Relaxed surfaces of Cr3CN (Cmcm)

Miller indices refer to the conventional cell with roughly a = 2.8 Å, b = 9.2 Å, c = 6.9 Å. A slab's termination, or an adsorbate's site, needn't be the most stable one. Unless it was free, the lattice is the bulk crystal's, which may come from another functional.

A (130) slab (20 C, 60 Cr and 20 N atoms), relaxed in r2SCAN:
100
Lattice="6.4356 0 0 0.2696 13.8116 0 0 0 24.0354" pbc="T T F"
Cr 6.392 5.372 7.312
Cr 6.527 12.278 7.312
C 4.365 5.438 7.403
C 4.499 12.344 7.403
Cr 2.47 4.05 7.632
Cr 2.485 6.572 7.594
Cr 2.605 10.956 7.632
Cr 2.62 13.478 7.594
N 0.396 0.262 7.692
N 0.501 3.581 7.684
N 0.531 7.167 7.692
N 0.636 10.486 7.684
Cr 4.833 0.704 7.892
Cr 4.968 7.61 7.892
Cr 4.956 3.242 7.957
Cr 5.09 10.148 7.957
C 3.052 1.862 8.095
C 3.187 8.768 8.095
Cr 1.059 1.881 8.32
Cr 1.194 8.787 8.32
Cr 4.244 5.388 9.293
Cr 4.379 12.294 9.293
C 2.296 5.508 9.423
C 2.43 12.414 9.423
Cr 0.422 4.07 9.732
Cr 0.439 6.525 9.697
Cr 0.557 10.976 9.732
Cr 0.573 13.431 9.697
N 4.784 0.178 9.889
N 4.862 3.621 9.862
N 4.918 7.083 9.889
N 4.997 10.526 9.862
Cr 2.859 0.753 10.04
Cr 2.939 3.166 10.049
Cr 2.994 7.659 10.04
Cr 3.074 10.072 10.049
C 1.026 1.905 10.279
C 1.161 8.811 10.279
Cr 5.47 1.871 10.482
Cr 5.605 8.777 10.482
Cr 2.238 5.407 11.416
Cr 2.373 12.312 11.416
C 0.26 5.393 11.559
C 0.395 12.299 11.559
Cr 4.812 4.103 11.872
Cr 4.873 6.535 11.866
Cr 4.946 11.009 11.872
Cr 5.008 13.44 11.866
N 2.785 0.197 12.018
N 2.852 3.65 12.018
N 2.92 7.103 12.018
N 2.987 10.556 12.018
Cr 0.832 0.765 12.169
Cr 0.893 3.197 12.163
Cr 0.966 7.671 12.169
Cr 1.028 10.103 12.163
C 5.445 1.907 12.476
C 5.579 8.812 12.476
Cr 3.466 1.893 12.619
Cr 3.601 8.799 12.619
Cr 0.234 5.428 13.554
Cr 0.369 12.334 13.554
C 4.678 5.395 13.757
C 4.813 12.3 13.757
Cr 2.765 4.133 13.986
Cr 2.846 6.546 13.995
Cr 2.9 11.039 13.986
Cr 2.98 13.452 13.995
N 0.786 0.216 14.147
N 0.921 7.122 14.147
N 0.842 3.679 14.173
N 0.977 10.585 14.173
Cr 5.266 0.774 14.338
Cr 5.282 3.229 14.304
Cr 5.401 7.68 14.338
Cr 5.417 10.135 14.304
C 3.409 1.791 14.613
C 3.544 8.697 14.613
Cr 1.46 1.912 14.743
Cr 1.595 8.817 14.743
Cr 4.645 5.418 15.715
Cr 4.78 12.324 15.715
C 2.652 5.437 15.94
C 2.787 12.343 15.94
Cr 0.749 4.057 16.078
Cr 0.871 6.596 16.143
Cr 0.883 10.963 16.078
Cr 1.006 13.502 16.143
N 5.174 0.132 16.343
N 5.308 7.038 16.343
Cr 3.219 0.728 16.441
Cr 3.235 3.25 16.403
N 5.203 3.719 16.352
Cr 3.354 7.634 16.441
Cr 3.369 10.156 16.403
N 5.338 10.625 16.352
C 1.34 1.861 16.633
C 1.474 8.767 16.633
Cr 5.748 1.927 16.723
Cr 5.883 8.833 16.723

A (001) slab (4 C, 12 Cr and 4 N atoms, net moment 2.4 μB), relaxed in r2SCAN with the first 7 atoms held:
20
Lattice="2.9419 0 0 1.471 4.6844 0 0 0 26.8221" pbc="T T F"
N 2.942 0.37 11.03
Cr 2.942 3.75 11.618
Cr 2.942 1.284 12.719
C 1.471 2.647 12.777
Cr 2.942 3.848 14.045
N 2.942 0.463 14.483
Cr 1.471 1.763 14.921
Cr 2.942 3.927 7.149
N 2.942 0.504 7.56
Cr 1.471 1.71 8.08
Cr 1.471 4.182 9.304
C 2.942 2.875 9.45
Cr 1.471 1.69 10.487
C 2.942 2.968 16.142
Cr 1.471 4.369 16.274
Cr 1.471 1.918 17.343
N 2.942 0.637 17.948
Cr 2.942 3.979 18.605
C 1.471 2.806 19.329
Cr 2.942 1.577 19.599

A (131) slab (24 C, 72 Cr and 24 N atoms, net moment 6.9 μB), relaxed in r2SCAN:
120
Lattice="6.4356 0 0 -2.1314 14.385 0 0 0 26.7494" pbc="T T F"
N 0.459 1.506 7.149
C 3.062 0.069 7.293
Cr 2.406 2.131 7.317
Cr -0.099 3.332 7.321
Cr -0.9 14.153 7.308
Cr 4.845 1.073 7.36
C 4.304 3.448 7.455
Cr 2.441 4.443 7.962
Cr 4.482 11.495 8.108
N 0.487 4.935 8.227
N 2.669 12.006 8.382
Cr 4.937 5.275 8.546
Cr 0.837 12.536 8.521
C 3.156 6.326 9.08
C -1.133 13.346 9.075
Cr 4.251 2.771 9.225
N 0.586 8.071 9.176
Cr 2.552 8.486 9.225
Cr 0.037 9.904 9.231
Cr 0.447 1.401 9.284
Cr 1.161 6.265 9.323
Cr 5.046 7.68 9.338
C 4.418 9.795 9.286
Cr 3.043 0.486 9.359
N 4.933 0.919 9.358
C 2.29 2.834 9.395
Cr 3.364 13.434 9.411
Cr 2.63 10.814 9.888
Cr 0.429 3.734 9.961
N 4.905 4.22 10.296
N 0.676 11.405 10.281
Cr 2.972 4.687 10.607
Cr -1.239 11.964 10.669
C 1.154 5.73 11.193
N 4.97 7.484 11.247
Cr 2.248 2.159 11.289
Cr 3.034 7.003 11.328
Cr 0.526 7.962 11.26
Cr 4.37 9.372 11.253
C 3.364 13.011 11.324
N 2.882 0.326 11.352
Cr 4.817 0.788 11.373
C 0.277 2.148 11.44
Cr 5.594 5.651 11.357
C 2.407 9.253 11.4
Cr 1.358 12.825 11.382
Cr -1.208 14.225 11.368
Cr 4.877 3.153 12.046
Cr 0.61 10.271 11.972
N 2.91 3.608 12.354
N -1.359 10.784 12.356
Cr 0.953 4.082 12.662
Cr 3.132 11.33 12.695
Cr 2.807 0.176 13.338
Cr 0.241 1.547 13.324
C 5.568 5.095 13.282
N 2.946 6.873 13.32
Cr 4.932 7.355 13.305
Cr 2.36 8.743 13.314
C 1.317 12.342 13.323
Cr 3.581 5.042 13.425
Cr 1.015 6.412 13.411
C 0.374 8.631 13.426
Cr -0.67 12.231 13.436
Cr 3.194 13.618 13.444
N -1.256 14.1 13.429
C 4.689 1.493 13.467
Cr 2.869 2.506 14.087
Cr 4.994 9.644 14.055
N 0.912 2.981 14.395
N 3.049 10.189 14.393
Cr 5.381 3.436 14.703
Cr 1.081 10.702 14.778
C 3.545 4.441 15.309
C -0.717 11.72 15.349
Cr 4.663 0.937 15.392
Cr 5.44 5.8 15.377
N 0.94 6.262 15.397
Cr 2.898 6.749 15.382
C 4.762 7.963 15.425
Cr 0.332 8.149 15.367
Cr -1.344 13.97 15.421
Cr 1.574 4.429 15.46
Cr 3.756 11.602 15.496
Cr 1.165 13.011 15.489
N 3.156 13.489 15.502
C 2.668 0.858 15.556
Cr 0.85 1.901 16.142
Cr 2.929 9.01 16.08
N 5.352 2.369 16.454
N 1.014 9.568 16.468
Cr 3.393 2.855 16.789
Cr -0.94 10.16 16.861
Cr 4.762 7.539 17.338
Cr 2.661 0.323 17.426
C 1.532 3.754 17.354
N 5.324 5.669 17.391
Cr 0.778 6.102 17.39
Cr 3.08 13.293 17.412
Cr -0.429 3.818 17.524
Cr 3.375 5.188 17.465
Cr 1.654 11.069 17.518
C 3.708 11.178 17.463
Cr -0.861 12.488 17.524
N 1.104 12.903 17.573
C 0.665 0.263 17.669
C 2.823 7.627 17.674
Cr 5.321 1.314 18.203
Cr 0.853 8.437 18.229
N -0.979 8.967 18.367
N 3.335 1.653 18.522
Cr 3.644 9.478 18.642
Cr 1.381 2.145 18.787
C 5.953 3.14 19.294
Cr 3.921 3.256 19.428
Cr 1.416 4.458 19.433
Cr 5.412 5.516 19.389
Cr 2.59 6.821 19.441
C 0.76 6.52 19.457
N 3.363 5.083 19.6
